Relaxed point defects in Al5PSi18C20N4 (Pm)

Each is one defect in a periodic cell, named by the atoms that it adds and removes. Nearby atoms may have rearranged, and its site needn't be the most stable one. Unless it was free, the lattice is the bulk crystal's, which may come from another functional.

One N vacancy (Al20C80N15P4Si72, charge -1), relaxed in r2SCAN:
191
Lattice="10.667 -6.17 -0.0006 10.667 6.17 -0.0006 -0.0088 0 15.1339" pbc="T T T"
Al 5.342 0.047 0.042
C 16.016 -3.013 1.727
C 13.273 -4.615 1.823
C 5.326 -3.054 1.819
C 10.642 -3.07 1.81
C 10.66 3.09 1.819
C 8 -4.624 1.889
C 2.663 -1.529 1.887
C 7.98 -1.521 1.886
C 13.33 -1.53 1.873
C 18.665 -1.54 1.894
C 13.332 1.549 1.885
C 7.995 1.552 1.882
C 0.009 0.001 1.983
C 10.665 0.008 1.966
C 16.002 0.028 1.96
C 5.284 0.103 2.066
Si 9.779 -4.644 2.493
Si 7.118 -3.075 2.478
Si 12.445 -3.08 2.458
Si 4.433 -1.486 2.515
Si 9.764 -1.511 2.488
Si 15.114 -1.51 2.474
Si 1.784 0.019 2.509
Si 7.08 0.027 2.524
Si 12.432 0.004 2.499
Si 17.763 0.004 2.503
Si 9.769 1.528 2.489
Si 15.11 1.541 2.493
Si 4.353 1.74 2.534
Si 7.094 3.083 2.47
Si 12.456 3.094 2.475
Si 9.775 4.65 2.497
N 12.415 -3.096 4.231
N 12.426 3.082 4.25
N 9.785 -4.617 4.272
N 7.1 -3.091 4.253
N 4.442 -1.628 4.273
N 9.785 -1.567 4.266
N 15.126 -1.533 4.251
N 1.872 0.019 4.294
N 7.168 -0.029 4.287
N 12.459 -0.002 4.279
N 17.797 -0.012 4.284
N 9.771 1.56 4.268
N 15.108 1.552 4.27
N 7.018 3.021 4.252
N 9.773 4.596 4.277
Al 14.282 -3.18 4.786
Al 11.582 -4.635 4.983
Al 8.885 -3.09 4.988
Al 11.57 -1.557 4.978
Al 16.878 -1.561 4.981
Al 6.213 -1.536 4.987
Al 8.911 -0.006 4.993
Al 14.237 -0.012 4.98
Al 19.569 -0.007 4.987
Al 6.107 1.393 5.047
Al 11.551 1.54 4.983
Al 16.888 1.533 4.982
Al 8.838 3.06 4.987
Al 14.206 3.064 4.996
Al 11.582 4.641 4.986
Al 3.715 -0.012 5.07
C 11.56 -4.637 6.943
C 8.889 -3.092 6.949
C 14.243 -3.125 6.859
C 11.562 -1.556 6.937
C 16.896 -1.552 6.942
C 14.231 -0.011 6.938
C 19.563 -0.007 6.946
C 11.56 1.534 6.943
C 16.893 1.536 6.944
C 8.886 3.076 6.948
C 11.558 4.617 6.947
C 6.225 -1.552 6.953
C 3.546 -0.044 7.019
C 8.904 -0.009 6.953
C 6.252 1.531 7.002
C 14.218 3.069 6.958
Si 10.671 -3.096 7.545
Si 13.351 -1.571 7.506
Si 10.677 -0.011 7.55
Si 16.007 -0.01 7.543
Si 2.677 1.522 7.537
Si 18.67 1.534 7.55
Si 5.34 3.067 7.537
Si 10.666 3.077 7.545
Si 10.673 6.162 7.55
Si 8.003 -1.547 7.554
Si 5.336 -0.011 7.571
Si 8.013 1.531 7.567
Si 13.336 1.526 7.552
Si 16 3.076 7.554
Si 8.002 4.621 7.55
Si 13.327 4.607 7.575
C 13.341 -1.555 9.438
C 10.667 -3.091 9.461
C 8.002 -1.544 9.47
C 0.005 -0.006 9.462
C 5.34 -0.009 9.478
C 10.674 -0.006 9.461
C 16.006 -0.004 9.455
C 2.67 1.538 9.457
C 8.012 1.533 9.479
C 13.335 1.531 9.465
C 18.669 1.534 9.464
C 5.331 3.081 9.459
C 10.667 3.079 9.462
C 16 3.08 9.472
C 8.004 4.626 9.463
C 13.328 4.614 9.484
Si 11.56 -4.633 10.064
Si 8.886 -3.089 10.064
Si 14.219 -3.092 10.057
Si 6.224 -1.545 10.08
Si 11.562 -1.547 10.057
Si 16.891 -1.545 10.062
Si 3.563 -0.007 10.071
Si 8.901 -0.005 10.081
Si 14.232 -0.009 10.059
Si 19.566 -0.005 10.072
Si 6.227 1.536 10.068
Si 11.558 1.536 10.068
Si 16.891 1.536 10.07
Si 8.889 3.082 10.066
Si 14.217 3.078 10.074
Si 11.554 4.621 10.074
C 11.556 -4.63 11.972
C 8.876 -3.085 11.964
C 14.207 -3.081 11.954
C 6.223 -1.539 11.987
C 11.556 -1.536 11.967
C 16.891 -1.537 11.969
C 3.571 0.004 11.982
C 8.902 0.002 11.994
C 14.236 0.004 11.971
C 19.573 0.001 11.984
C 6.224 1.543 11.974
C 11.556 1.543 11.976
C 16.891 1.539 11.978
C 8.881 3.089 11.961
C 14.211 3.089 11.975
C 11.552 4.63 11.978
Si 9.78 -4.611 12.586
Si 7.096 -3.084 12.581
Si 12.427 -3.08 12.567
Si 9.778 -1.556 12.585
Si 15.108 -1.552 12.571
Si 4.446 -1.548 12.597
Si 1.795 -0.001 12.591
Si 7.121 0.005 12.607
Si 12.463 0.004 12.591
Si 17.797 0 12.597
Si 4.445 1.564 12.58
Si 9.778 1.563 12.588
Si 15.112 1.562 12.587
Si 7.102 3.088 12.567
Si 12.428 3.089 12.579
Si 9.779 4.614 12.59
C 1.88 0.001 14.448
C 9.766 -4.514 14.491
C 7.023 -3.079 14.517
C 12.349 -3.071 14.498
C 4.435 -1.629 14.508
C 9.759 -1.643 14.487
C 15.093 -1.629 14.46
C 7.196 0.012 14.48
C 12.547 0.01 14.458
C 17.883 0.004 14.464
C 4.428 1.675 14.475
C 9.765 1.66 14.49
C 15.098 1.667 14.49
C 7.033 3.094 14.487
C 12.356 3.092 14.516
C 9.767 4.525 14.495
Si 7.995 -4.623 15.117
Si 13.318 -4.617 15.089
P 10.622 -3.076 15.084
P 15.97 -3.054 15.05
Si 2.66 -1.531 15.117
Si 7.987 -1.531 15.117
Si 13.329 -1.534 15.102
Al 0.029 0.006 15.13
Al 10.687 0.007 15.119
Al 16.021 0.013 15.117
Si 7.991 1.554 15.111
Si 13.328 1.551 15.113
P 10.627 3.092 15.091
P 15.961 3.101 15.093
Si 7.996 4.63 15.116

One C vacancy (Al20C79N16P4Si72, charge -4), loosely relaxed in r2SCAN:
191
Lattice="10.667 -6.17 -0.0006 10.667 6.17 -0.0006 -0.0088 0 15.1339" pbc="T T T"
Si 8.028 -4.63 0.016
Si 2.664 -1.527 0.01
Al 10.691 0.002 0
Al 16.048 0.001 0
Si 2.663 1.529 0.011
Si 8.029 4.633 0.015
Al 0.017 -0.001 0.19
C 5.332 -3.077 1.821
C 10.669 -3.048 1.788
C 10.671 3.049 1.785
C 5.332 3.081 1.819
C 8.002 -4.613 1.882
C 2.676 -1.528 1.877
C 8.002 -1.533 1.88
C 13.337 -1.541 1.889
C 2.675 1.533 1.879
C 8.002 1.538 1.881
C 13.338 1.542 1.888
C 8.003 4.619 1.88
C 5.341 0.002 1.969
C 10.663 0.002 1.975
C 16.01 0.001 1.976
Si 12.429 -3.124 2.45
Si 12.429 3.127 2.447
Si 9.937 -4.975 2.495
Si 7.147 -3.103 2.458
Si 9.792 -1.551 2.466
Si 4.413 -1.511 2.473
Si 15.113 -1.522 2.479
Si 1.436 0.001 2.508
Si 7.102 0.002 2.492
Si 12.429 0.001 2.49
Si 17.816 0.002 2.481
Si 4.414 1.515 2.474
Si 15.113 1.524 2.478
Si 9.792 1.556 2.466
Si 7.148 3.108 2.458
Si 9.942 4.986 2.491
N 7.091 -3.075 4.247
N 12.429 -3.08 4.243
N 7.091 3.079 4.247
N 12.429 3.084 4.241
N 9.757 -4.588 4.347
N 4.447 -1.559 4.265
N 9.773 -1.554 4.263
N 15.11 -1.563 4.269
N 7.127 0.002 4.281
N 12.458 0.002 4.282
N 17.785 0.002 4.279
N 4.448 1.561 4.266
N 9.773 1.557 4.262
N 15.11 1.567 4.268
N 1.818 0.001 4.36
N 9.757 4.593 4.353
Al 11.539 -4.647 4.939
Al 19.585 0.001 4.944
Al 11.538 4.65 4.938
Al 8.885 -3.095 4.969
Al 14.199 -3.094 4.966
Al 11.551 -1.552 4.963
Al 6.219 -1.543 4.965
Al 16.902 -1.537 4.963
Al 3.553 0.001 4.971
Al 8.905 0.002 4.964
Al 14.233 0.002 4.968
Al 6.22 1.546 4.965
Al 16.902 1.54 4.964
Al 11.551 1.556 4.962
Al 8.885 3.098 4.968
Al 14.199 3.097 4.966
C 11.557 -4.622 6.944
C 14.219 -3.085 6.941
C 6.222 -1.54 6.938
C 11.554 -1.542 6.938
C 16.889 -1.544 6.937
C 8.891 0.002 6.938
C 14.226 0.001 6.938
C 19.554 0.002 6.947
C 6.222 1.542 6.939
C 11.554 1.544 6.937
C 16.888 1.547 6.938
C 14.219 3.087 6.941
C 11.558 4.624 6.944
C 8.879 -3.074 6.952
C 3.569 0.001 6.951
C 8.88 3.076 6.951
Si 8.004 -4.63 7.541
Si 5.331 -3.083 7.542
Si 10.663 -3.09 7.541
Si 2.661 -1.536 7.542
Si 7.999 -1.54 7.545
Si 13.331 -1.542 7.54
Si 0 0.001 7.537
Si 5.333 0 7.548
Si 10.667 0.001 7.54
Si 16.004 0.001 7.539
Si 2.66 1.537 7.542
Si 7.998 1.542 7.546
Si 13.33 1.543 7.539
Si 5.332 3.085 7.542
Si 10.663 3.092 7.54
Si 8.005 4.632 7.541
C 7.997 -4.63 9.463
C 5.33 -3.084 9.463
C 10.662 -3.083 9.465
C 2.665 -1.539 9.464
C 7.997 -1.537 9.461
C 13.331 -1.538 9.459
C 18.664 -1.539 9.461
C 0.001 0.001 9.462
C 5.335 0 9.461
C 10.666 0 9.457
C 16 0.001 9.456
C 2.665 1.539 9.463
C 7.996 1.536 9.461
C 13.331 1.539 9.458
C 5.33 3.085 9.462
C 10.662 3.084 9.464
Si 11.553 -4.63 10.076
Si 8.88 -3.085 10.068
Si 14.213 -3.086 10.065
Si 6.222 -1.539 10.072
Si 11.552 -1.541 10.073
Si 16.89 -1.54 10.07
Si 3.561 0.001 10.079
Si 8.892 0 10.075
Si 14.228 0.001 10.073
Si 19.563 0.001 10.078
Si 6.221 1.54 10.073
Si 11.552 1.542 10.071
Si 16.89 1.541 10.072
Si 8.88 3.086 10.067
Si 14.214 3.087 10.064
Si 11.553 4.631 10.075
C 11.555 -4.63 11.976
C 8.874 -3.089 11.96
C 14.208 -3.082 11.96
C 6.22 -1.539 11.973
C 11.554 -1.539 11.976
C 16.887 -1.538 11.974
C 3.566 0 11.984
C 8.901 0.001 11.977
C 14.235 0.001 11.981
C 19.572 0.001 11.981
C 6.219 1.542 11.974
C 11.554 1.54 11.975
C 16.888 1.54 11.976
C 8.873 3.09 11.958
C 14.209 3.084 11.96
C 11.555 4.631 11.975
Si 9.785 -4.619 12.621
Si 7.098 -3.085 12.586
Si 12.426 -3.089 12.59
Si 4.44 -1.556 12.595
Si 9.772 -1.562 12.592
Si 15.111 -1.558 12.595
Si 1.78 0.001 12.629
Si 7.127 0.001 12.6
Si 12.458 0.001 12.607
Si 17.804 0.001 12.61
Si 4.44 1.558 12.595
Si 9.772 1.563 12.592
Si 15.112 1.56 12.594
Si 7.098 3.088 12.585
Si 12.426 3.091 12.589
Si 9.784 4.62 12.618
C 9.774 -4.509 14.486
C 7.026 -3.083 14.509
C 12.361 -3.084 14.507
C 4.433 -1.654 14.484
C 9.76 -1.646 14.478
C 15.101 -1.65 14.49
C 1.872 0.001 14.466
C 7.208 0.001 14.458
C 12.547 0.001 14.465
C 17.891 0.001 14.461
C 9.76 1.648 14.477
C 4.433 1.655 14.484
C 15.102 1.652 14.489
C 7.026 3.085 14.508
C 12.361 3.086 14.505
C 9.774 4.509 14.482
P 10.625 -3.081 15.116
P 15.966 -3.086 15.094
Si 7.998 -1.542 15.114
Si 13.326 -1.548 15.124
Al 5.348 0.001 15.127
Si 7.997 1.544 15.114
Si 13.326 1.55 15.124
P 10.627 3.083 15.115
P 15.966 3.088 15.095

One C vacancy (Al20C79N16P4Si72, charge -2), loosely relaxed in r2SCAN:
191
Lattice="10.667 -6.17 -0.0006 10.667 6.17 -0.0006 -0.0088 0 15.1339" pbc="T T T"
Si 18.681 -1.533 0.016
Al 10.744 -6.116 0.423
C 5.329 -3.082 1.812
C 10.655 -3.033 1.808
C 10.658 3.033 1.823
C 5.328 3.084 1.816
C 2.724 -1.575 1.874
C 7.997 -1.534 1.883
C 13.332 -1.54 1.884
C 7.998 1.537 1.887
C 13.334 1.534 1.885
C 2.712 1.559 1.882
C 18.606 1.569 1.877
C 7.957 4.603 1.896
C 5.344 0.001 1.968
C 10.666 0.002 1.972
C 15.992 -0.001 1.969
Si 9.781 -4.761 2.361
Si 1.683 -0.037 2.354
Si 7.115 -3.083 2.464
Si 12.444 -3.101 2.455
Si 4.449 -1.527 2.479
Si 9.782 -1.526 2.477
Si 15.107 -1.526 2.482
Si 7.101 0.001 2.498
Si 12.427 -0.002 2.495
Si 17.768 -0.001 2.489
Si 4.443 1.525 2.482
Si 9.779 1.525 2.484
Si 15.109 1.525 2.481
Si 7.119 3.084 2.471
Si 12.448 3.092 2.458
Si 9.812 4.738 2.461
N 9.784 -4.647 4.214
N 7.091 -3.083 4.245
N 12.425 -3.087 4.24
N 1.743 -0.006 4.212
N 12.425 3.082 4.242
N 4.44 -1.562 4.264
N 9.771 -1.566 4.264
N 15.105 -1.564 4.266
N 7.124 -0.004 4.284
N 12.457 -0.002 4.282
N 17.784 0 4.279
N 4.438 1.556 4.267
N 9.768 1.552 4.271
N 15.106 1.563 4.266
N 7.084 3.073 4.253
N 9.759 4.597 4.292
Al 11.54 -4.647 4.927
Al 8.893 -3.118 4.94
Al 3.521 -0.002 4.932
Al 19.574 -0.01 4.947
Al 11.533 4.636 4.94
Al 14.202 -3.092 4.974
Al 6.217 -1.543 4.978
Al 11.55 -1.55 4.97
Al 16.89 -1.544 4.973
Al 8.898 -0.008 4.979
Al 14.229 -0.001 4.975
Al 6.213 1.535 4.98
Al 11.548 1.545 4.973
Al 16.891 1.54 4.973
Al 8.875 3.085 4.973
Al 14.202 3.089 4.975
C 11.554 -4.629 6.917
C 8.886 -3.091 6.925
C 14.217 -3.085 6.94
C 6.221 -1.544 6.942
C 11.555 -1.544 6.937
C 16.889 -1.544 6.941
C 3.551 -0.001 6.919
C 8.892 -0.001 6.944
C 14.226 0.001 6.939
C 19.557 0 6.931
C 6.222 1.542 6.945
C 11.555 1.544 6.94
C 16.889 1.544 6.94
C 8.882 3.081 6.948
C 14.217 3.085 6.942
C 11.555 4.626 6.927
Si 5.33 -3.086 7.546
Si 10.665 -3.091 7.535
Si 2.659 -1.538 7.54
Si 8.003 -1.546 7.541
Si 13.332 -1.541 7.544
Si 0 -0.001 7.535
Si 5.327 -0.001 7.539
Si 10.668 0 7.545
Si 16.003 0 7.545
Si 2.659 1.538 7.535
Si 13.332 1.541 7.545
Si 18.67 1.537 7.542
Si 5.331 3.085 7.546
Si 10.663 3.089 7.544
Si 8.003 4.631 7.546
Si 8.001 1.542 7.553
C 8.002 -4.631 9.463
C 5.332 -3.084 9.463
C 10.666 -3.087 9.459
C 2.664 -1.536 9.462
C 8.003 -1.541 9.461
C 13.334 -1.537 9.459
C 18.669 -1.534 9.466
C 0.003 0.002 9.457
C 5.332 0.002 9.456
C 10.671 0.002 9.458
C 16.003 0.002 9.458
C 2.664 1.539 9.457
C 8.003 1.544 9.472
C 13.333 1.54 9.46
C 5.332 3.088 9.463
C 10.667 3.09 9.468
Si 11.555 -4.63 10.078
Si 8.887 -3.088 10.071
Si 14.215 -3.085 10.062
Si 6.224 -1.538 10.066
Si 11.556 -1.54 10.069
Si 16.891 -1.538 10.072
Si 3.558 0.003 10.08
Si 8.899 0.002 10.075
Si 14.23 0.002 10.072
Si 19.569 0.003 10.086
Si 6.223 1.543 10.071
Si 11.556 1.544 10.072
Si 16.892 1.542 10.071
Si 8.888 3.097 10.08
Si 14.215 3.088 10.064
Si 11.555 4.636 10.083
C 11.558 -4.629 11.985
C 8.882 -3.089 11.974
C 14.209 -3.082 11.96
C 6.226 -1.534 11.97
C 11.557 -1.537 11.974
C 16.891 -1.534 11.977
C 3.566 0.005 11.992
C 8.908 0.007 11.983
C 14.239 0.003 11.982
C 19.579 0.007 12
C 6.226 1.546 11.975
C 11.558 1.544 11.977
C 16.892 1.542 11.976
C 8.886 3.108 11.991
C 14.208 3.089 11.962
C 11.558 4.64 11.993
Si 9.792 -4.618 12.637
Si 7.1 -3.081 12.579
Si 12.429 -3.084 12.586
Si 4.447 -1.553 12.588
Si 9.779 -1.555 12.592
Si 15.113 -1.556 12.589
Si 1.785 0.007 12.644
Si 7.132 0.006 12.598
Si 12.462 0.003 12.6
Si 17.803 0.003 12.609
Si 4.446 1.563 12.591
Si 9.781 1.569 12.599
Si 15.113 1.563 12.588
Si 7.1 3.093 12.589
Si 12.428 3.092 12.59
Si 9.797 4.644 12.655
C 9.786 -4.53 14.537
C 7.026 -3.079 14.506
C 12.359 -3.078 14.51
C 4.439 -1.65 14.48
C 9.765 -1.643 14.485
C 15.101 -1.649 14.488
C 1.865 0.007 14.503
C 7.216 0.006 14.461
C 12.55 0.003 14.463
C 17.885 0.002 14.467
C 4.44 1.659 14.485
C 9.768 1.664 14.491
C 15.102 1.656 14.488
C 7.03 3.093 14.515
C 12.359 3.086 14.516
C 9.8 4.57 14.589
Si 7.999 -4.623 15.127
P 10.627 -3.074 15.107
P 15.968 -3.081 15.092
Si 2.669 -1.539 15.121
Si 7.999 -1.537 15.113
Si 13.328 -1.543 15.116
Al 5.355 0.004 15.122
Al 10.688 0.008 15.129
Al 16.027 0.003 15.125
Si 2.669 1.546 15.128
Si 7.999 1.549 15.118
Si 13.329 1.547 15.117
P 10.631 3.092 15.128
P 15.966 3.09 15.087

One C vacancy (Al20C79N16P4Si72, charge -3, atomic moments summing to 0.4 μB), loosely relaxed in r2SCAN:
191
Lattice="10.667 -6.17 -0.0006 10.667 6.17 -0.0006 -0.0088 0 15.1339" pbc="T T T"
Si 8.032 -4.638 0.017
Si 2.665 -1.527 0.005
Si 8.019 4.628 0.002
Al 0.048 -0.026 0.166
C 5.33 -3.08 1.819
C 10.661 -3.077 1.81
C 5.331 3.082 1.819
C 10.649 3.094 1.81
C 8.023 -4.627 1.891
C 2.658 -1.508 1.886
C 8.003 -1.539 1.885
C 13.332 -1.536 1.892
C 7.998 1.538 1.885
C 2.693 1.55 1.877
C 13.327 1.557 1.891
C 7.977 4.613 1.88
C 5.343 0.004 1.97
C 10.664 0.003 1.973
C 16.004 0.007 1.976
Si 9.933 -4.942 2.529
Si 7.149 -3.104 2.466
Si 12.433 -3.11 2.457
Si 4.417 -1.508 2.48
Si 9.789 -1.549 2.476
Si 15.111 -1.519 2.481
Si 7.104 -0.003 2.497
Si 12.428 0.008 2.494
Si 17.799 0.005 2.49
Si 1.519 0.103 2.455
Si 4.429 1.521 2.478
Si 15.108 1.53 2.483
Si 9.785 1.551 2.475
Si 7.132 3.097 2.462
Si 12.428 3.133 2.458
Si 9.812 4.927 2.453
N 7.091 -3.077 4.25
N 12.431 -3.079 4.246
N 7.091 3.08 4.247
N 12.428 3.087 4.246
N 9.755 -4.588 4.339
N 4.444 -1.557 4.266
N 9.772 -1.555 4.267
N 15.108 -1.562 4.267
N 1.794 -0.003 4.304
N 7.126 0.002 4.283
N 12.458 0.004 4.283
N 17.785 -0.001 4.283
N 4.444 1.561 4.266
N 9.771 1.56 4.264
N 15.107 1.566 4.269
N 9.772 4.599 4.3
Al 11.537 -4.642 4.944
Al 19.583 0.002 4.948
Al 11.542 4.645 4.949
Al 8.88 -3.088 4.977
Al 14.203 -3.09 4.971
Al 6.218 -1.541 4.971
Al 11.552 -1.548 4.968
Al 16.895 -1.539 4.97
Al 3.543 -0.001 4.962
Al 8.902 0.002 4.97
Al 14.231 0.002 4.973
Al 6.219 1.544 4.974
Al 16.897 1.541 4.969
Al 11.55 1.553 4.967
Al 8.888 3.099 4.966
Al 14.202 3.095 4.971
C 11.558 -4.622 6.936
C 14.219 -3.084 6.941
C 6.222 -1.541 6.941
C 11.555 -1.542 6.939
C 16.888 -1.545 6.939
C 3.562 0.002 6.94
C 8.892 0.001 6.94
C 14.226 0.001 6.939
C 19.555 -0.001 6.939
C 6.222 1.543 6.941
C 11.555 1.545 6.938
C 16.888 1.545 6.939
C 8.881 3.082 6.945
C 14.218 3.086 6.941
C 11.556 4.626 6.937
C 8.88 -3.075 6.952
Si 8.004 -4.631 7.541
Si 5.331 -3.084 7.544
Si 10.664 -3.089 7.541
Si 2.662 -1.537 7.541
Si 8 -1.54 7.549
Si 13.331 -1.542 7.543
Si 0 0.002 7.535
Si 5.332 0.001 7.544
Si 10.668 0.001 7.543
Si 16.004 0 7.542
Si 2.661 1.539 7.542
Si 8 1.542 7.545
Si 13.332 1.543 7.543
Si 5.331 3.085 7.545
Si 10.663 3.091 7.541
Si 8.003 4.632 7.543
C 5.331 -3.086 9.463
C 10.665 -3.085 9.463
C 2.666 -1.539 9.46
C 7.999 -1.538 9.465
C 13.332 -1.539 9.459
C 0.001 0.001 9.455
C 5.336 -0.001 9.457
C 10.668 0 9.457
C 16.002 -0.001 9.457
C 2.667 1.539 9.461
C 7.999 1.537 9.46
C 13.333 1.538 9.46
C 18.666 1.538 9.459
C 5.332 3.084 9.463
C 10.664 3.085 9.462
C 7.999 4.63 9.461
Si 11.554 -4.631 10.072
Si 8.883 -3.088 10.067
Si 14.215 -3.087 10.064
Si 6.223 -1.541 10.073
Si 11.554 -1.542 10.071
Si 16.891 -1.541 10.071
Si 3.563 0 10.074
Si 8.895 0 10.076
Si 14.229 -0.001 10.073
Si 19.565 0 10.076
Si 6.223 1.538 10.069
Si 11.554 1.542 10.071
Si 16.891 1.54 10.071
Si 8.882 3.085 10.065
Si 14.215 3.087 10.064
Si 11.554 4.632 10.071
C 11.558 -4.632 11.974
C 8.876 -3.091 11.963
C 14.208 -3.084 11.961
C 6.223 -1.542 11.976
C 11.556 -1.54 11.975
C 16.889 -1.539 11.976
C 3.572 -0.001 11.979
C 8.905 -0.001 11.982
C 14.237 0 11.983
C 19.574 -0.002 11.982
C 6.223 1.538 11.971
C 11.555 1.54 11.976
C 16.889 1.537 11.976
C 8.875 3.085 11.958
C 14.208 3.084 11.961
C 11.557 4.631 11.972
Si 9.788 -4.623 12.617
Si 7.099 -3.09 12.587
Si 12.426 -3.089 12.588
Si 4.443 -1.558 12.594
Si 9.776 -1.565 12.595
Si 15.112 -1.56 12.593
Si 1.788 0 12.617
Si 7.129 -0.002 12.601
Si 12.459 0 12.605
Si 17.803 0 12.608
Si 4.445 1.558 12.59
Si 9.776 1.561 12.595
Si 15.112 1.559 12.593
Si 7.098 3.084 12.582
Si 12.426 3.09 12.587
Si 9.785 4.616 12.61
C 9.784 -4.534 14.502
C 7.029 -3.092 14.514
C 12.359 -3.087 14.511
C 4.433 -1.654 14.49
C 9.765 -1.659 14.486
C 15.1 -1.651 14.491
C 1.881 0 14.457
C 7.214 -0.002 14.463
C 12.549 0.002 14.466
C 17.89 -0.001 14.464
C 4.434 1.654 14.482
C 9.764 1.65 14.488
C 15.099 1.652 14.49
C 7.025 3.085 14.508
C 12.356 3.089 14.511
C 9.774 4.517 14.483
P 10.626 -3.097 15.122
P 15.965 -3.088 15.09
Si 8.001 -1.548 15.117
Si 13.326 -1.547 15.123
Al 5.351 0.001 15.126
Al 10.684 -0.004 15.13
Al 16.034 0.002 15.131
Si 2.661 1.534 15.131
Si 7.998 1.544 15.116
Si 13.324 1.553 15.122
P 10.62 3.092 15.113
P 15.966 3.086 15.093

One C vacancy (Al20C79N16P4Si72, charge -1, atomic moments summing to 0.5 μB), relaxed in r2SCAN:
191
Lattice="10.667 -6.17 -0.0006 10.667 6.17 -0.0006 -0.0088 0 15.1339" pbc="T T T"
Si 13.327 -4.623 0.004
Si 18.676 -1.532 0.006
Al 10.653 -6.093 0.308
C 10.663 -3.016 1.793
C 10.681 3.009 1.812
C 5.331 3.083 1.819
C 15.998 3.084 1.812
C 7.954 -4.601 1.867
C 7.996 -1.529 1.88
C 13.34 -1.547 1.884
C 2.664 1.529 1.895
C 8.003 1.539 1.885
C 13.349 1.518 1.883
C 8.018 4.627 1.897
C 13.381 4.582 1.882
C 5.337 0 1.969
C 10.672 -0.001 1.967
C 16.013 -0.008 1.969
Si 9.801 -4.665 2.325
Si 7.118 -3.078 2.463
Si 12.446 -3.094 2.463
Si 4.455 -1.53 2.487
Si 9.778 -1.514 2.475
Si 15.115 -1.526 2.486
Si 1.7 -0.094 2.467
Si 7.098 0.005 2.499
Si 12.434 -0.01 2.497
Si 17.786 0.003 2.494
Si 4.433 1.516 2.49
Si 9.782 1.511 2.484
Si 15.122 1.515 2.484
Si 7.136 3.092 2.473
Si 12.467 3.062 2.466
Si 9.901 4.653 2.454
N 9.804 -4.658 4.176
N 7.098 -3.086 4.242
N 12.426 -3.088 4.244
N 12.434 3.072 4.246
N 4.449 -1.566 4.269
N 9.776 -1.568 4.258
N 15.111 -1.565 4.268
N 1.78 -0.016 4.273
N 7.127 -0.002 4.282
N 12.46 -0.007 4.281
N 17.797 0.001 4.279
N 4.442 1.557 4.27
N 9.775 1.553 4.267
N 15.114 1.558 4.266
N 7.097 3.081 4.251
N 9.788 4.606 4.265
Al 11.553 -4.647 4.944
Al 8.899 -3.121 4.934
Al 19.583 -0.009 4.945
Al 14.208 -3.09 4.981
Al 6.227 -1.545 4.983
Al 11.553 -1.549 4.976
Al 16.895 -1.541 4.977
Al 3.557 -0.005 4.969
Al 8.9 -0.008 4.982
Al 14.233 -0.003 4.98
Al 6.222 1.539 4.982
Al 11.554 1.536 4.98
Al 16.896 1.539 4.976
Al 8.885 3.087 4.972
Al 14.214 3.082 4.983
Al 11.554 4.622 4.969
C 11.555 -4.629 6.924
C 8.89 -3.093 6.918
C 14.218 -3.085 6.944
C 6.222 -1.543 6.944
C 11.556 -1.544 6.94
C 16.89 -1.543 6.94
C 3.557 -0.002 6.939
C 8.893 0.001 6.943
C 14.227 0.001 6.941
C 19.564 0 6.924
C 6.222 1.544 6.945
C 11.556 1.543 6.943
C 16.89 1.544 6.939
C 8.887 3.085 6.942
C 14.219 3.085 6.947
C 11.558 4.623 6.94
Si 8.004 -4.633 7.539
Si 5.332 -3.085 7.549
Si 10.666 -3.09 7.538
Si 8.003 -1.545 7.538
Si 13.332 -1.54 7.547
Si 0.002 -0.001 7.54
Si 5.331 0.001 7.549
Si 10.669 0 7.548
Si 16.003 0.001 7.546
Si 2.662 1.539 7.544
Si 13.333 1.541 7.549
Si 5.331 3.086 7.548
Si 8.003 4.632 7.543
Si 2.664 -1.54 7.551
Si 8.001 1.544 7.55
Si 10.665 3.086 7.55
C 8.001 -4.63 9.458
C 5.33 -3.083 9.464
C 10.663 -3.085 9.46
C 15.996 -3.081 9.463
C 2.662 -1.536 9.47
C 7.999 -1.539 9.456
C 13.331 -1.536 9.46
C 18.667 -1.532 9.461
C 0.001 0.002 9.459
C 5.327 0.004 9.466
C 10.668 0.002 9.458
C 16.001 0.003 9.458
C 2.661 1.541 9.463
C 7.999 1.547 9.468
C 13.332 1.541 9.463
C 10.664 3.089 9.471
Si 11.552 -4.629 10.077
Si 8.881 -3.084 10.063
Si 14.213 -3.082 10.063
Si 6.219 -1.537 10.067
Si 11.553 -1.539 10.067
Si 16.889 -1.536 10.069
Si 3.551 0.004 10.087
Si 8.894 0.004 10.07
Si 14.229 0.002 10.072
Si 19.565 0.004 10.079
Si 6.218 1.546 10.073
Si 11.554 1.543 10.071
Si 16.89 1.543 10.067
Si 8.883 3.097 10.075
Si 14.214 3.087 10.065
Si 11.552 4.635 10.082
C 11.549 -4.626 11.987
C 8.871 -3.08 11.963
C 14.204 -3.08 11.962
C 6.215 -1.53 11.972
C 11.552 -1.535 11.973
C 16.887 -1.533 11.976
C 3.55 0.007 12.012
C 8.899 0.01 11.977
C 14.236 0.004 11.983
C 19.573 0.01 11.993
C 6.216 1.548 11.98
C 11.553 1.544 11.977
C 16.888 1.544 11.974
C 8.877 3.106 11.986
C 14.204 3.089 11.964
C 11.551 4.638 11.995
Si 9.777 -4.606 12.612
Si 7.09 -3.076 12.572
Si 12.425 -3.08 12.581
Si 4.437 -1.553 12.591
Si 15.11 -1.555 12.587
Si 9.771 -1.549 12.581
Si 1.764 0.007 12.649
Si 7.124 0.009 12.596
Si 12.459 0.003 12.597
Si 17.796 0.005 12.601
Si 4.436 1.566 12.596
Si 9.775 1.569 12.59
Si 15.11 1.563 12.586
Si 7.093 3.095 12.586
Si 12.425 3.089 12.586
Si 9.786 4.64 12.635
C 9.761 -4.499 14.505
C 7.013 -3.069 14.503
C 12.355 -3.077 14.51
C 4.423 -1.646 14.487
C 9.757 -1.63 14.475
C 15.098 -1.648 14.489
C 1.828 0.006 14.543
C 7.208 0.011 14.461
C 12.548 0.002 14.462
C 17.883 0.004 14.463
C 4.424 1.658 14.495
C 9.763 1.663 14.484
C 15.1 1.655 14.487
C 7.022 3.093 14.519
C 12.358 3.083 14.516
C 9.787 4.558 14.569
Si 7.98 -4.61 15.109
P 10.623 -3.055 15.082
P 15.96 -3.081 15.092
Si 7.991 -1.531 15.108
Si 13.329 -1.541 15.114
Al 5.348 0.005 15.122
Al 10.687 0.011 15.122
Al 16.026 0.002 15.122
Si 13.332 1.541 15.114
Si 7.995 1.55 15.115
P 10.633 3.082 15.109
P 15.957 3.093 15.086
Si 13.323 4.625 15.13
